Relaxed structures from a DFT study of an adlayer of NO on Ru(0001)

They can include metastable forms and reference structures, such as a clean host or a free molecule. Learned potentials proposed many of the starting structures, and made any amorphous part.

A slab (N8O8Ru64), relaxed in rev-vdW-DF2 with the first 32 atoms held:
80
Lattice="10.8425 0 0 -5.4212 9.3898 0 0 0 22.5" pbc="T T F"
Ru 0 1.565 6
Ru 2.711 1.565 6
Ru 5.421 1.565 6
Ru 8.132 1.565 6
Ru -1.355 3.912 6
Ru 1.355 3.912 6
Ru 4.066 3.912 6
Ru 6.777 3.912 6
Ru -2.711 6.26 6
Ru 0 6.26 6
Ru 2.711 6.26 6
Ru 5.421 6.26 6
Ru -4.066 8.607 6
Ru -1.355 8.607 6
Ru 1.355 8.607 6
Ru 4.066 8.607 6
Ru 1.355 0.783 8.138
Ru 4.066 0.783 8.138
Ru 6.777 0.783 8.138
Ru 9.487 0.783 8.138
Ru 0 3.13 8.138
Ru 2.711 3.13 8.138
Ru 5.421 3.13 8.138
Ru 8.132 3.13 8.138
Ru -1.355 5.477 8.138
Ru 1.355 5.477 8.138
Ru 4.066 5.477 8.138
Ru 6.777 5.477 8.138
Ru -2.711 7.825 8.138
Ru 0 7.825 8.138
Ru 2.711 7.825 8.138
Ru 5.421 7.825 8.138
Ru 5.434 1.55 10.25
Ru -1.357 3.897 10.225
Ru 2.71 6.267 10.249
Ru -4.076 8.604 10.223
Ru -0.006 1.556 10.269
Ru 2.721 1.555 10.253
Ru 8.132 1.574 10.26
Ru 1.355 3.92 10.255
Ru 4.066 3.911 10.257
Ru 6.795 3.904 10.266
Ru -2.709 6.259 10.258
Ru 0.006 6.252 10.254
Ru 5.425 6.277 10.271
Ru -1.359 8.612 10.258
Ru 1.363 8.611 10.254
Ru 4.076 8.6 10.254
Ru 2.632 3.08 12.349
Ru 6.705 5.431 12.35
Ru 1.386 0.802 12.442
Ru 4.103 0.807 12.375
Ru 6.779 0.777 12.377
Ru 0.035 3.142 12.443
Ru 8.167 3.136 12.374
Ru 5.435 3.158 12.449
Ru -1.344 5.501 12.439
Ru 1.395 5.497 12.376
Ru 4.097 5.471 12.448
Ru -2.685 7.818 12.441
Ru -0.051 7.791 12.362
Ru 2.708 7.824 12.372
Ru 5.443 7.858 12.374
Ru 9.424 0.742 12.579
N 5.424 1.56 13.724
N 2.708 6.259 13.723
N 1.352 2.342 13.837
N -1.352 3.924 13.75
N 5.425 4.699 13.84
N -1.367 7.039 13.83
N -4.049 8.595 13.753
N 9.316 0.693 14.348
O 5.441 1.449 14.935
O 2.624 6.328 14.934
O 1.422 2.38 15.041
O -1.468 3.854 14.958
O 5.504 4.744 15.043
O -1.277 7.088 15.031
O -4.169 8.534 14.96
O 9.231 0.663 15.503

A slab (N8O8Ru64), relaxed in rev-vdW-DF2 with the first 32 atoms held:
80
Lattice="10.8425 0 0 -5.4212 9.3898 0 0 0 22.5" pbc="T T F"
Ru 0 1.565 6
Ru 2.711 1.565 6
Ru 5.421 1.565 6
Ru 8.132 1.565 6
Ru -1.355 3.912 6
Ru 1.355 3.912 6
Ru 4.066 3.912 6
Ru 6.777 3.912 6
Ru -2.711 6.26 6
Ru 0 6.26 6
Ru 2.711 6.26 6
Ru 5.421 6.26 6
Ru -4.066 8.607 6
Ru -1.355 8.607 6
Ru 1.355 8.607 6
Ru 4.066 8.607 6
Ru 1.355 0.783 8.138
Ru 4.066 0.783 8.138
Ru 6.777 0.783 8.138
Ru 9.487 0.783 8.138
Ru 0 3.13 8.138
Ru 2.711 3.13 8.138
Ru 5.421 3.13 8.138
Ru 8.132 3.13 8.138
Ru -1.355 5.477 8.138
Ru 1.355 5.477 8.138
Ru 4.066 5.477 8.138
Ru 6.777 5.477 8.138
Ru -2.711 7.825 8.138
Ru 0 7.825 8.138
Ru 2.711 7.825 8.138
Ru 5.421 7.825 8.138
Ru 5.421 1.559 10.25
Ru -1.359 3.904 10.244
Ru 4.074 3.916 10.246
Ru -4.075 8.602 10.229
Ru -1.361 8.6 10.232
Ru 4.09 8.601 10.239
Ru -0.003 1.558 10.265
Ru 2.719 1.553 10.252
Ru 8.136 1.574 10.263
Ru 1.355 3.916 10.273
Ru 6.786 3.897 10.264
Ru 2.722 6.247 10.253
Ru -2.707 6.265 10.263
Ru -0.003 6.258 10.262
Ru 5.425 6.272 10.27
Ru 1.361 8.619 10.26
Ru 4.121 0.774 12.346
Ru 6.747 5.428 12.298
Ru 1.387 5.497 12.304
Ru 9.448 0.739 12.369
Ru 0.043 3.129 12.426
Ru 2.664 3.123 12.438
Ru -1.371 5.508 12.443
Ru 4.081 5.519 12.391
Ru -2.671 7.81 12.435
Ru 2.71 7.776 12.377
Ru 5.383 7.806 12.394
Ru 1.35 0.824 12.453
Ru 6.767 0.838 12.459
Ru 5.399 3.152 12.486
Ru 8.151 3.152 12.48
Ru -0.001 7.754 12.491
N -4.062 8.603 13.724
N 5.345 1.494 13.786
N 8.205 1.483 13.774
N -1.265 3.994 13.802
N 3.983 3.992 13.76
N 1.359 2.317 13.879
N -1.444 7.04 13.889
N 1.441 7.627 13.898
O -4.191 8.527 14.927
O 5.268 1.438 14.993
O 8.269 1.427 14.982
O -1.255 3.987 15.009
O 3.979 4.105 14.966
O 1.356 2.338 15.08
O -1.44 7.027 15.09
O 1.459 7.616 15.09

A slab (N8O8Ru64), relaxed in rev-vdW-DF2 with the first 32 atoms held:
80
Lattice="10.8425 0 0 -5.4212 9.3898 0 0 0 22.5" pbc="T T F"
Ru 0 1.565 6
Ru 2.711 1.565 6
Ru 5.421 1.565 6
Ru 8.132 1.565 6
Ru -1.355 3.912 6
Ru 1.355 3.912 6
Ru 4.066 3.912 6
Ru 6.777 3.912 6
Ru -2.711 6.26 6
Ru 0 6.26 6
Ru 2.711 6.26 6
Ru 5.421 6.26 6
Ru -4.066 8.607 6
Ru -1.355 8.607 6
Ru 1.355 8.607 6
Ru 4.066 8.607 6
Ru 1.355 0.783 8.138
Ru 4.066 0.783 8.138
Ru 6.777 0.783 8.138
Ru 9.487 0.783 8.138
Ru 0 3.13 8.138
Ru 2.711 3.13 8.138
Ru 5.421 3.13 8.138
Ru 8.132 3.13 8.138
Ru -1.355 5.477 8.138
Ru 1.355 5.477 8.138
Ru 4.066 5.477 8.138
Ru 6.777 5.477 8.138
Ru -2.711 7.825 8.138
Ru 0 7.825 8.138
Ru 2.711 7.825 8.138
Ru 5.421 7.825 8.138
Ru 2.712 1.556 10.244
Ru -1.357 3.894 10.23
Ru 5.422 6.274 10.249
Ru -4.077 8.602 10.222
Ru -0.005 1.555 10.267
Ru 5.434 1.559 10.264
Ru 8.128 1.578 10.27
Ru 1.35 3.917 10.257
Ru 4.073 3.913 10.264
Ru 6.787 3.905 10.271
Ru -2.714 6.252 10.268
Ru 0.008 6.256 10.252
Ru 2.717 6.263 10.27
Ru -1.363 8.609 10.256
Ru 1.36 8.605 10.25
Ru 4.076 8.602 10.26
Ru 6.779 0.736 12.379
Ru 1.388 0.803 12.435
Ru 4.103 0.806 12.365
Ru 0.044 3.139 12.43
Ru 2.666 3.096 12.351
Ru -1.305 5.51 12.437
Ru 1.39 5.497 12.376
Ru 4.082 5.489 12.385
Ru 6.706 5.465 12.374
Ru -0.05 7.802 12.355
Ru 2.706 7.835 12.38
Ru 5.451 7.813 12.374
Ru 5.428 3.123 12.466
Ru 8.154 3.167 12.457
Ru -2.68 7.817 12.451
Ru 9.431 0.749 12.556
N 5.405 1.464 13.738
N 2.718 6.255 13.692
N 1.357 2.324 13.83
N -1.246 3.953 13.793
N 6.73 4.01 13.776
N -1.379 7.024 13.835
N -4.048 8.597 13.752
N 9.337 0.703 14.329
O 5.45 1.361 14.946
O 2.708 6.28 14.909
O 1.424 2.366 15.033
O -1.241 3.94 15.003
O 6.744 4.076 14.985
O -1.276 7.073 15.035
O -4.164 8.551 14.96
O 9.271 0.689 15.485

A slab (N10O10Ru64), relaxed in rev-vdW-DF2 with the first 32 atoms held:
84
Lattice="10.8425 0 0 -5.4212 9.3898 0 0 0 22.5" pbc="T T F"
Ru 0 1.565 6
Ru 2.711 1.565 6
Ru 5.421 1.565 6
Ru 8.132 1.565 6
Ru -1.355 3.912 6
Ru 1.355 3.912 6
Ru 4.066 3.912 6
Ru 6.777 3.912 6
Ru -2.711 6.26 6
Ru 0 6.26 6
Ru 2.711 6.26 6
Ru 5.421 6.26 6
Ru -4.066 8.607 6
Ru -1.355 8.607 6
Ru 1.355 8.607 6
Ru 4.066 8.607 6
Ru 1.355 0.783 8.138
Ru 4.066 0.783 8.138
Ru 6.777 0.783 8.138
Ru 9.487 0.783 8.138
Ru 0 3.13 8.138
Ru 2.711 3.13 8.138
Ru 5.421 3.13 8.138
Ru 8.132 3.13 8.138
Ru -1.355 5.477 8.138
Ru 1.355 5.477 8.138
Ru 4.066 5.477 8.138
Ru 6.777 5.477 8.138
Ru -2.711 7.825 8.138
Ru 0 7.825 8.138
Ru 2.711 7.825 8.138
Ru 5.421 7.825 8.138
Ru -1.352 3.902 10.242
Ru 4.073 3.904 10.241
Ru 6.779 3.913 10.248
Ru 0.003 6.253 10.249
Ru 5.429 6.271 10.247
Ru -4.063 8.607 10.228
Ru -1.371 8.605 10.239
Ru 4.078 8.604 10.239
Ru 0.002 1.554 10.252
Ru 2.719 1.551 10.25
Ru 5.413 1.566 10.257
Ru 8.136 1.566 10.257
Ru 1.359 3.921 10.263
Ru -2.708 6.272 10.254
Ru 2.712 6.253 10.256
Ru 1.354 8.609 10.266
Ru 9.436 0.782 12.35
Ru 6.773 5.409 12.333
Ru 1.342 5.482 12.299
Ru 1.36 0.817 12.441
Ru 4.118 0.769 12.357
Ru 0.048 3.126 12.424
Ru 2.667 3.126 12.427
Ru 4.058 5.51 12.434
Ru 0.039 7.798 12.39
Ru 5.378 7.815 12.433
Ru 6.779 0.82 12.457
Ru 5.402 3.137 12.543
Ru 8.149 3.139 12.538
Ru -1.334 5.515 12.471
Ru -2.683 7.816 12.469
Ru 2.72 7.762 12.485
N 5.342 1.443 13.814
N 8.22 1.445 13.812
N -1.152 3.971 13.839
N 3.885 4.002 13.829
N -4.095 8.63 13.773
N 1.372 2.29 13.874
N 6.779 4.08 13.851
N -1.834 6.786 13.948
N 4.181 7.005 13.889
N 1.309 7.752 13.911
O 5.281 1.359 15.019
O 8.282 1.365 15.016
O -1.126 3.954 15.041
O 3.853 4.008 15.031
O -4.113 8.64 14.981
O 1.37 2.316 15.072
O 6.785 4.178 15.053
O -1.816 6.785 15.135
O 4.174 6.992 15.088
O 1.27 7.753 15.101

A slab (N10O10Ru64), relaxed in rev-vdW-DF2 with the first 32 atoms held:
84
Lattice="10.8425 0 0 -5.4212 9.3898 0 0 0 22.5" pbc="T T F"
Ru 0 1.565 6
Ru 2.711 1.565 6
Ru 5.421 1.565 6
Ru 8.132 1.565 6
Ru -1.355 3.912 6
Ru 1.355 3.912 6
Ru 4.066 3.912 6
Ru 6.777 3.912 6
Ru -2.711 6.26 6
Ru 0 6.26 6
Ru 2.711 6.26 6
Ru 5.421 6.26 6
Ru -4.066 8.607 6
Ru -1.355 8.607 6
Ru 1.355 8.607 6
Ru 4.066 8.607 6
Ru 1.355 0.783 8.138
Ru 4.066 0.783 8.138
Ru 6.777 0.783 8.138
Ru 9.487 0.783 8.138
Ru 0 3.13 8.138
Ru 2.711 3.13 8.138
Ru 5.421 3.13 8.138
Ru 8.132 3.13 8.138
Ru -1.355 5.477 8.138
Ru 1.355 5.477 8.138
Ru 4.066 5.477 8.138
Ru 6.777 5.477 8.138
Ru -2.711 7.825 8.138
Ru 0 7.825 8.138
Ru 2.711 7.825 8.138
Ru 5.421 7.825 8.138
Ru 0.007 1.562 10.245
Ru 8.132 1.565 10.245
Ru -1.35 3.928 10.227
Ru 4.071 3.91 10.227
Ru -4.046 8.596 10.227
Ru 1.345 8.595 10.227
Ru 4.071 8.603 10.245
Ru 2.722 1.561 10.261
Ru 5.417 1.562 10.261
Ru 1.36 3.921 10.261
Ru 6.777 3.918 10.261
Ru -2.715 6.252 10.292
Ru 0.015 6.252 10.293
Ru 2.706 6.251 10.261
Ru 5.43 6.252 10.261
Ru -1.351 8.615 10.291
Ru 9.484 0.784 12.254
Ru 1.325 0.823 12.426
Ru 6.806 0.825 12.424
Ru 0.019 3.079 12.426
Ru 2.682 3.114 12.409
Ru 5.45 3.113 12.41
Ru 8.11 3.084 12.424
Ru -1.356 5.512 12.383
Ru 4.065 5.51 12.41
Ru -2.68 7.807 12.383
Ru -0.03 7.809 12.383
Ru 2.765 7.834 12.427
Ru 5.372 7.831 12.426
Ru 4.063 0.739 12.583
Ru 1.318 5.499 12.581
Ru 6.813 5.501 12.582
N -1.352 3.846 13.729
N 4.071 3.911 13.741
N -4.121 8.639 13.731
N 1.415 8.637 13.729
N 1.395 2.37 13.858
N 6.74 2.368 13.858
N 4.066 6.998 13.858
N 4.067 0.721 14.352
N 1.302 5.507 14.351
N 6.831 5.508 14.351
O -1.357 4.001 14.935
O -3.988 8.562 14.937
O 1.277 8.563 14.936
O 4.068 3.912 14.955
O 1.396 2.37 15.064
O 6.742 2.368 15.064
O 4.067 6.997 15.064
O 4.067 0.703 15.509
O 1.286 5.516 15.508
O 6.847 5.517 15.509

A slab (N10O10Ru64), relaxed in rev-vdW-DF2 with the first 32 atoms held:
84
Lattice="10.8425 0 0 -5.4212 9.3898 0 0 0 22.5" pbc="T T F"
Ru 0 1.565 6
Ru 2.711 1.565 6
Ru 5.421 1.565 6
Ru 8.132 1.565 6
Ru -1.355 3.912 6
Ru 1.355 3.912 6
Ru 4.066 3.912 6
Ru 6.777 3.912 6
Ru -2.711 6.26 6
Ru 0 6.26 6
Ru 2.711 6.26 6
Ru 5.421 6.26 6
Ru -4.066 8.607 6
Ru -1.355 8.607 6
Ru 1.355 8.607 6
Ru 4.066 8.607 6
Ru 1.355 0.783 8.138
Ru 4.066 0.783 8.138
Ru 6.777 0.783 8.138
Ru 9.487 0.783 8.138
Ru 0 3.13 8.138
Ru 2.711 3.13 8.138
Ru 5.421 3.13 8.138
Ru 8.132 3.13 8.138
Ru -1.355 5.477 8.138
Ru 1.355 5.477 8.138
Ru 4.066 5.477 8.138
Ru 6.777 5.477 8.138
Ru -2.711 7.825 8.138
Ru 0 7.825 8.138
Ru 2.711 7.825 8.138
Ru 5.421 7.825 8.138
Ru 0.009 1.556 10.24
Ru 2.705 1.552 10.246
Ru 5.423 1.562 10.248
Ru 4.076 3.91 10.241
Ru -2.716 6.275 10.239
Ru 0.007 6.262 10.248
Ru 5.437 6.26 10.25
Ru -4.065 8.605 10.228
Ru 1.366 8.609 10.242
Ru 8.133 1.562 10.257
Ru -1.358 3.912 10.265
Ru 1.362 3.914 10.256
Ru 6.772 3.919 10.257
Ru 2.706 6.252 10.263
Ru -1.365 8.599 10.253
Ru 4.076 8.611 10.253
Ru 4.123 0.821 12.332
Ru 1.345 5.486 12.297
Ru 1.344 0.824 12.433
Ru 9.462 0.828 12.35
Ru 2.677 3.121 12.434
Ru 6.814 5.439 12.356
Ru -1.313 5.454 12.389
Ru 4.048 5.516 12.427
Ru 2.737 7.784 12.426
Ru 5.394 7.803 12.44
Ru 6.777 0.762 12.538
Ru 5.405 3.142 12.543
Ru 8.101 3.108 12.458
Ru 0.057 3.154 12.49
Ru -2.689 7.805 12.469
Ru -0.023 7.786 12.471
N 8.278 1.548 13.811
N 3.894 4.025 13.829
N 6.841 4.042 13.814
N 1.404 8.403 13.839
N -4.101 8.62 13.773
N 5.276 1.479 13.851
N 1.436 2.266 13.889
N -0.641 4.383 13.913
N 4.12 7.061 13.874
N -1.374 7.584 13.948
O 8.38 1.533 15.015
O 3.874 4.05 15.032
O 6.882 4.136 15.019
O 1.43 8.389 15.041
O -4.118 8.631 14.98
O 5.195 1.426 15.054
O 1.446 2.279 15.088
O -0.663 4.419 15.104
O 4.098 7.047 15.073
O -1.364 7.568 15.135

A slab (N10O10Ru64), relaxed in rev-vdW-DF2 with the first 32 atoms held:
84
Lattice="10.8425 0 0 -5.4212 9.3898 0 0 0 22.5" pbc="T T F"
Ru 0 1.565 6
Ru 2.711 1.565 6
Ru 5.421 1.565 6
Ru 8.132 1.565 6
Ru -1.355 3.912 6
Ru 1.355 3.912 6
Ru 4.066 3.912 6
Ru 6.777 3.912 6
Ru -2.711 6.26 6
Ru 0 6.26 6
Ru 2.711 6.26 6
Ru 5.421 6.26 6
Ru -4.066 8.607 6
Ru -1.355 8.607 6
Ru 1.355 8.607 6
Ru 4.066 8.607 6
Ru 1.355 0.783 8.138
Ru 4.066 0.783 8.138
Ru 6.777 0.783 8.138
Ru 9.487 0.783 8.138
Ru 0 3.13 8.138
Ru 2.711 3.13 8.138
Ru 5.421 3.13 8.138
Ru 8.132 3.13 8.138
Ru -1.355 5.477 8.138
Ru 1.355 5.477 8.138
Ru 4.066 5.477 8.138
Ru 6.777 5.477 8.138
Ru -2.711 7.825 8.138
Ru 0 7.825 8.138
Ru 2.711 7.825 8.138
Ru 5.421 7.825 8.138
Ru -1.341 3.889 10.238
Ru 4.058 3.889 10.239
Ru 6.784 3.908 10.25
Ru -2.703 6.262 10.239
Ru 5.417 6.266 10.241
Ru -4.061 8.622 10.244
Ru 1.359 8.615 10.228
Ru 0.002 1.554 10.279
Ru 2.713 1.554 10.279
Ru 5.418 1.553 10.259
Ru 8.139 1.555 10.258
Ru 1.361 3.886 10.264
Ru -0.003 6.26 10.272
Ru 2.716 6.258 10.273
Ru -1.346 8.613 10.259
Ru 4.064 8.612 10.259
Ru 1.353 5.51 12.345
Ru 6.775 5.489 12.25
Ru 1.354 0.764 12.373
Ru 6.777 0.819 12.408
Ru -0.033 3.135 12.448
Ru 2.747 3.133 12.45
Ru 5.47 3.144 12.422
Ru 8.09 3.141 12.421
Ru -1.411 5.535 12.443
Ru 4.123 5.533 12.441
Ru -2.696 7.792 12.423
Ru -0.03 7.811 12.422
Ru 2.744 7.812 12.421
Ru 5.404 7.795 12.422
Ru 4.029 0.811 12.585
Ru 9.524 0.812 12.588
N 1.359 3.938 13.627
N -4.063 8.551 13.74
N -1.48 3.986 13.796
N 4.198 3.987 13.797
N 1.362 8.595 13.75
N 6.779 2.299 13.854
N -1.261 7.027 13.873
N 3.974 7.028 13.872
N 4.026 0.811 14.354
N 9.533 0.817 14.357
O 1.356 4.855 14.5
O -4.067 8.682 14.949
O -1.467 3.954 15.003
O 4.182 3.955 15.005
O 1.36 8.614 14.961
O 6.782 2.3 15.059
O -1.275 7.036 15.075
O 3.99 7.035 15.073
O 4.022 0.828 15.512
O 9.538 0.838 15.514

A slab (N12O12Ru64), relaxed in rev-vdW-DF2 with the first 32 atoms held:
88
Lattice="10.8425 0 0 -5.4212 9.3898 0 0 0 22.5" pbc="T T F"
Ru 0 1.565 6
Ru 2.711 1.565 6
Ru 5.421 1.565 6
Ru 8.132 1.565 6
Ru -1.355 3.912 6
Ru 1.355 3.912 6
Ru 4.066 3.912 6
Ru 6.777 3.912 6
Ru -2.711 6.26 6
Ru 0 6.26 6
Ru 2.711 6.26 6
Ru 5.421 6.26 6
Ru -4.066 8.607 6
Ru -1.355 8.607 6
Ru 1.355 8.607 6
Ru 4.066 8.607 6
Ru 1.355 0.783 8.138
Ru 4.066 0.783 8.138
Ru 6.777 0.783 8.138
Ru 9.487 0.783 8.138
Ru 0 3.13 8.138
Ru 2.711 3.13 8.138
Ru 5.421 3.13 8.138
Ru 8.132 3.13 8.138
Ru -1.355 5.477 8.138
Ru 1.355 5.477 8.138
Ru 4.066 5.477 8.138
Ru 6.777 5.477 8.138
Ru -2.711 7.825 8.138
Ru 0 7.825 8.138
Ru 2.711 7.825 8.138
Ru 5.421 7.825 8.138
Ru -1.349 3.909 10.222
Ru 4.072 3.909 10.222
Ru -4.06 8.604 10.222
Ru 1.362 8.604 10.222
Ru -0.01 1.556 10.262
Ru 2.729 1.554 10.265
Ru 5.411 1.556 10.262
Ru 8.15 1.554 10.265
Ru 1.358 3.925 10.262
Ru 6.779 3.925 10.262
Ru 0.018 6.249 10.265
Ru 5.44 6.249 10.265
Ru -2.72 6.251 10.262
Ru 2.701 6.251 10.262
Ru -1.353 8.62 10.262
Ru 4.069 8.62 10.262
Ru 1.354 0.817 12.399
Ru 6.775 0.817 12.399
Ru 0.035 3.11 12.398
Ru 2.68 3.114 12.399
Ru 5.456 3.11 12.398
Ru 8.101 3.114 12.399
Ru -1.357 5.512 12.399
Ru 4.064 5.512 12.399
Ru -2.676 7.805 12.398
Ru -0.031 7.809 12.399
Ru 2.746 7.805 12.398
Ru 5.39 7.809 12.4
Ru 4.066 0.782 12.597
Ru 9.487 0.782 12.597
Ru 1.356 5.477 12.597
Ru 6.777 5.477 12.597
N -1.348 3.908 13.74
N 4.073 3.908 13.74
N -4.059 8.603 13.74
N 1.362 8.603 13.74
N 1.361 2.345 13.84
N 6.782 2.345 13.84
N -1.35 7.04 13.84
N 4.071 7.04 13.84
N 4.068 0.783 14.363
N 9.489 0.781 14.363
N 1.356 5.476 14.363
N 6.778 5.476 14.363
O 1.361 2.344 15.048
O 6.783 2.345 15.048
O -1.351 3.911 14.954
O 4.07 3.911 14.954
O -1.349 7.039 15.048
O 4.073 7.038 15.048
O -4.062 8.605 14.954
O 1.359 8.605 14.954
O 4.066 0.783 15.52
O 9.487 0.783 15.52
O 1.355 5.477 15.52
O 6.778 5.478 15.52

A slab (N12O12Ru64), relaxed in rev-vdW-DF2 with the first 32 atoms held:
88
Lattice="10.8425 0 0 -5.4212 9.3898 0 0 0 22.5" pbc="T T F"
Ru 0 1.565 6
Ru 2.711 1.565 6
Ru 5.421 1.565 6
Ru 8.132 1.565 6
Ru -1.355 3.912 6
Ru 1.355 3.912 6
Ru 4.066 3.912 6
Ru 6.777 3.912 6
Ru -2.711 6.26 6
Ru 0 6.26 6
Ru 2.711 6.26 6
Ru 5.421 6.26 6
Ru -4.066 8.607 6
Ru -1.355 8.607 6
Ru 1.355 8.607 6
Ru 4.066 8.607 6
Ru 1.355 0.783 8.138
Ru 4.066 0.783 8.138
Ru 6.777 0.783 8.138
Ru 9.487 0.783 8.138
Ru 0 3.13 8.138
Ru 2.711 3.13 8.138
Ru 5.421 3.13 8.138
Ru 8.132 3.13 8.138
Ru -1.355 5.477 8.138
Ru 1.355 5.477 8.138
Ru 4.066 5.477 8.138
Ru 6.777 5.477 8.138
Ru -2.711 7.825 8.138
Ru 0 7.825 8.138
Ru 2.711 7.825 8.138
Ru 5.421 7.825 8.138
Ru 2.715 1.557 10.247
Ru 5.423 1.575 10.249
Ru -1.356 3.913 10.234
Ru 4.077 3.923 10.233
Ru -2.713 6.248 10.24
Ru 5.421 6.256 10.241
Ru -4.071 8.606 10.239
Ru -1.352 8.606 10.245
Ru 1.366 8.608 10.244
Ru 4.066 8.62 10.238
Ru -0.013 1.554 10.253
Ru 8.136 1.567 10.261
Ru 1.344 3.927 10.251
Ru 6.781 3.901 10.25
Ru 0.009 6.253 10.252
Ru 2.701 6.253 10.253
Ru 4.033 5.447 12.336
Ru 1.42 0.847 12.448
Ru 4.041 0.768 12.407
Ru 9.486 0.752 12.443
Ru 0.043 3.115 12.402
Ru 2.675 3.151 12.408
Ru -1.32 5.519 12.407
Ru 6.751 5.523 12.416
Ru -0.009 7.787 12.409
Ru 2.729 7.814 12.422
Ru 5.432 7.793 12.427
Ru 6.761 0.78 12.496
Ru 5.398 3.147 12.509
Ru 8.153 3.139 12.499
Ru -2.705 7.846 12.507
Ru 1.394 5.501 12.639
N 5.318 1.514 13.83
N 8.206 1.55 13.847
N 1.301 2.413 13.85
N -1.216 3.996 13.777
N 3.934 4.012 13.784
N 6.783 4.027 13.829
N 1.33 8.474 13.801
N 4.176 8.549 13.804
N 2.755 0.04 13.866
N -1.234 6.945 13.862
N 6.633 6.942 13.872
N 1.43 5.522 14.403
O 5.282 1.492 15.031
O 8.219 1.548 15.048
O -1.18 4.011 14.982
O 3.922 4.07 14.992
O 6.787 4.06 15.03
O 1.315 8.454 15.006
O 4.173 8.516 15.008
O 2.756 0.053 15.066
O 1.309 2.435 15.051
O -1.233 6.946 15.062
O 6.643 6.948 15.069
O 1.466 5.557 15.557

A slab (N12O12Ru64), relaxed in rev-vdW-DF2 with the first 32 atoms held:
88
Lattice="10.8425 0 0 -5.4212 9.3898 0 0 0 22.5" pbc="T T F"
Ru 0 1.565 6
Ru 2.711 1.565 6
Ru 5.421 1.565 6
Ru 8.132 1.565 6
Ru -1.355 3.912 6
Ru 1.355 3.912 6
Ru 4.066 3.912 6
Ru 6.777 3.912 6
Ru -2.711 6.26 6
Ru 0 6.26 6
Ru 2.711 6.26 6
Ru 5.421 6.26 6
Ru -4.066 8.607 6
Ru -1.355 8.607 6
Ru 1.355 8.607 6
Ru 4.066 8.607 6
Ru 1.355 0.783 8.138
Ru 4.066 0.783 8.138
Ru 6.777 0.783 8.138
Ru 9.487 0.783 8.138
Ru 0 3.13 8.138
Ru 2.711 3.13 8.138
Ru 5.421 3.13 8.138
Ru 8.132 3.13 8.138
Ru -1.355 5.477 8.138
Ru 1.355 5.477 8.138
Ru 4.066 5.477 8.138
Ru 6.777 5.477 8.138
Ru -2.711 7.825 8.138
Ru 0 7.825 8.138
Ru 2.711 7.825 8.138
Ru 5.421 7.825 8.138
Ru -0.012 1.563 10.243
Ru 2.713 1.562 10.245
Ru 5.428 1.572 10.248
Ru 8.127 1.575 10.25
Ru -1.353 3.907 10.232
Ru 1.354 3.92 10.248
Ru 4.075 3.921 10.234
Ru 6.781 3.901 10.248
Ru 0.011 6.247 10.246
Ru -2.726 6.25 10.248
Ru 5.425 6.254 10.246
Ru -4.073 8.598 10.236
Ru 1.367 8.607 10.24
Ru 4.063 8.615 10.242
Ru 2.697 6.253 10.257
Ru -1.36 8.611 10.25
Ru 9.525 0.739 12.422
Ru 4.05 0.773 12.407
Ru 0.056 3.141 12.405
Ru 2.679 3.147 12.413
Ru -1.32 5.516 12.396
Ru 4.024 5.506 12.36
Ru 6.752 5.518 12.444
Ru 0.009 7.786 12.406
Ru 2.729 7.775 12.365
Ru 1.389 0.797 12.498
Ru 6.785 0.766 12.496
Ru 5.413 3.141 12.497
Ru 8.16 3.144 12.491
Ru 5.442 7.836 12.495
Ru -2.62 7.851 12.466
Ru 1.394 5.501 12.654
N 5.33 1.502 13.828
N 8.227 1.517 13.824
N -1.209 3.99 13.776
N 3.965 4.005 13.758
N 6.802 3.981 13.832
N -1.301 6.961 13.847
N 1.384 8.454 13.752
N 2.774 0.03 13.869
N 1.346 2.49 13.857
N 6.359 6.764 13.933
N 5.218 9.345 13.892
N 1.423 5.52 14.417
O 5.298 1.483 15.03
O 8.252 1.508 15.025
O -1.179 4.012 14.982
O 6.807 3.996 15.033
O 3.954 4.098 14.966
O 1.463 8.402 14.96
O 2.775 0.021 15.069
O 1.344 2.493 15.058
O 6.414 6.787 15.12
O -1.297 6.952 15.05
O 5.245 9.376 15.087
O 1.457 5.547 15.571
